Relaxed structures: R-3m KYS2(10-14) on Pm-3m BaSnO3(100)

1 cell of KYS2(10-14) on 2 of BaSnO3(100), with [1-210] along [010]; the film is strained by +2.4% and −4.5% in the plane and +0.8% along its normal. The learned potential PET-MAD placed the film on the substrate, for up to three pairs of terminations. DFT then relaxed up to 6 Å on each side of the interface, with the rest of the substrate held and the rest of the film rigid, and the same atoms of each slab alone.

The interface (10 Ba, 7 K, 30 O, 14 S, 10 Sn and 7 Y atoms), relaxed in r2SCAN+rVV10:
78
Lattice="4.1233 0 0 0 8.2465 0 0 0 51.84" pbc="T T F"
O 2.059 2.06 6.533
O 2.059 6.183 6.533
Ba 0.001 4.122 6.657
Ba 0.001 8.245 6.657
O 0 2.06 8.593
Sn 2.061 2.059 8.572
O 2.062 4.122 8.594
O 0 6.183 8.593
Sn 2.061 6.183 8.572
O 2.062 8.245 8.594
O 2.061 2.062 10.643
O 2.061 6.185 10.643
Ba 4.121 4.12 10.672
Ba 4.121 8.244 10.672
O 2.062 0 12.706
O 0 2.062 12.706
Sn 2.062 2.062 12.706
O 2.062 4.123 12.706
O 0 6.185 12.706
Sn 2.062 6.185 12.706
Ba 0 0 14.768
O 2.062 2.062 14.768
Ba 0 4.123 14.768
O 2.062 6.185 14.768
O 2.062 0 16.829
O 0 2.062 16.829
Sn 2.062 2.062 16.829
O 2.062 4.123 16.829
O 0 6.185 16.829
Sn 2.062 6.185 16.829
Ba 0 0 18.891
O 2.062 2.062 18.891
Ba 0 4.123 18.891
O 2.062 6.185 18.891
O 2.062 -0.001 20.935
Sn 2.062 2.061 20.95
O 0 2.076 20.951
O 2.062 4.123 20.956
O 0 6.172 20.953
Sn 2.062 6.185 20.951
O 2.062 2.037 23.009
Ba 0 4.128 22.999
O 2.062 6.204 23.014
Ba 0 8.244 22.994
O 2.062 4.109 24.936
O 2.062 0.016 25.149
O 0.001 1.843 25.141
Sn 2.062 2.086 25.073
Sn 2.062 6.152 25.082
O 0.001 6.411 25.085
Y 0.001 8.223 26.84
K 0.001 4.111 27.283
S 2.062 6.399 27.504
S 2.062 1.835 27.561
S 0.001 8.19 29.93
Y 2.063 1.683 30.323
K 2.063 5.871 30.43
S 0.001 3.537 30.524
S 2.063 1.627 33.056
Y 0.001 3.45 33.258
K 0.001 7.574 33.258
S 2.062 5.275 33.463
S 0.002 3.422 36.016
K 2.063 1.122 36.218
Y 2.063 5.245 36.218
S 0 7.07 36.424
S 2.063 5.216 38.977
K 0.001 2.916 39.179
Y 0.001 7.04 39.179
S 2.062 0.618 39.384
S 0.002 7.003 41.945
Y 2.062 0.548 42.148
S 0 2.413 42.246
K 2.065 4.733 42.154
S 2.065 0.628 44.891
Y 4.122 2.505 44.882
S 2.063 4.184 45.287
K 0.005 6.539 45.297

The strained slab of R-3m KYS2(10-14) alone (7 K, 14 S and 7 Y atoms), relaxed in r2SCAN+rVV10:
28
Lattice="4.1233 0 0 0 8.2465 0 0 0 32" pbc="T T F"
K 0.004 3.944 6.92
S 2.065 6.307 6.926
S 2.064 1.61 7.328
Y 0.003 7.991 7.338
S 0.003 8.069 9.967
Y 2.064 1.684 10.077
K 2.065 5.747 10.069
S 0.003 3.474 10.27
S 2.065 1.612 12.837
Y 0.003 3.435 13.039
K 0.003 7.559 13.039
S 2.063 5.26 13.244
S 0.003 3.407 15.797
K 2.064 1.107 15.999
Y 2.064 5.23 15.999
S 0.002 7.055 16.205
S 2.065 5.201 18.757
K 0.003 2.901 18.959
Y 0.003 7.024 18.959
S 2.063 0.603 19.165
S 0.004 6.988 21.726
Y 2.064 0.532 21.929
K 2.066 4.718 21.935
S 0.002 2.398 22.027
S 2.066 0.613 24.672
Y 0.001 2.49 24.663
S 2.065 4.169 25.068
K 0.007 6.524 25.078

The interface (10 Ba, 7 K, 30 O, 14 S, 10 Sn and 7 Y atoms), relaxed in r2SCAN+rVV10:
78
Lattice="4.1233 0 0 0 8.2465 0 0 0 53.76" pbc="T T F"
Sn 2.06 2.06 7.316
O 4.122 2.059 7.297
O 2.064 4.122 7.297
Sn 2.06 6.184 7.316
O 4.122 6.182 7.297
O 2.064 8.245 7.297
O 2.062 2.061 9.342
Ba 4.122 4.12 9.289
O 2.062 6.184 9.342
Ba 4.122 8.243 9.289
O 0.001 2.061 11.398
Sn 2.062 2.06 11.404
O 2.064 4.122 11.399
O 0.001 6.184 11.398
Sn 2.062 6.183 11.404
O 2.064 8.245 11.399
Ba 0 0 13.459
O 2.062 2.062 13.459
Ba 0 4.123 13.459
O 2.062 6.185 13.459
O 2.062 0 15.52
O 0 2.062 15.52
Sn 2.062 2.062 15.52
O 2.062 4.123 15.52
O 0 6.185 15.52
Sn 2.062 6.185 15.52
Ba 0 0 17.582
O 2.062 2.062 17.582
Ba 0 4.123 17.582
O 2.062 6.185 17.582
O 2.062 0 19.643
O 0 2.062 19.643
Sn 2.062 2.062 19.643
O 2.062 4.123 19.643
O 0 6.185 19.643
Sn 2.062 6.185 19.643
Ba 0 0.017 21.678
O 2.062 2.062 21.72
Ba 0 4.105 21.68
O 2.062 6.185 21.689
O 2.062 0.025 23.735
O 2.062 4.098 23.741
O 0 6.173 23.654
Sn 2.062 6.179 23.734
O 0 2.068 23.821
Sn 2.062 2.065 23.833
Ba 0 8.166 25.619
Ba 0 4.201 25.661
O 2.062 6.175 25.751
O 2.061 2.082 26
Y 2.061 2.023 28.361
S 4.123 0.266 28.55
K 2.061 6.206 28.564
S 4.123 3.888 28.679
S 2.061 2.057 31.206
Y 4.122 3.828 31.47
K 4.122 8 31.555
S 2.061 5.668 31.681
S 4.123 3.776 34.222
K 2.06 1.475 34.424
Y 2.06 5.598 34.424
S 4.121 7.423 34.629
S 2.061 5.57 37.182
K 4.122 3.27 37.384
Y 4.122 7.393 37.384
S 2.059 0.971 37.59
S 4.123 7.365 40.142
Y 2.06 0.941 40.344
K 2.06 5.065 40.345
S 4.121 2.766 40.55
S 2.061 0.904 43.111
Y 4.122 2.696 43.314
K 0.001 6.881 43.32
S 2.059 4.561 43.412
Y 2.058 4.653 46.048
S 0.001 2.776 46.057
K 2.064 0.44 46.463
S 4.123 6.333 46.453
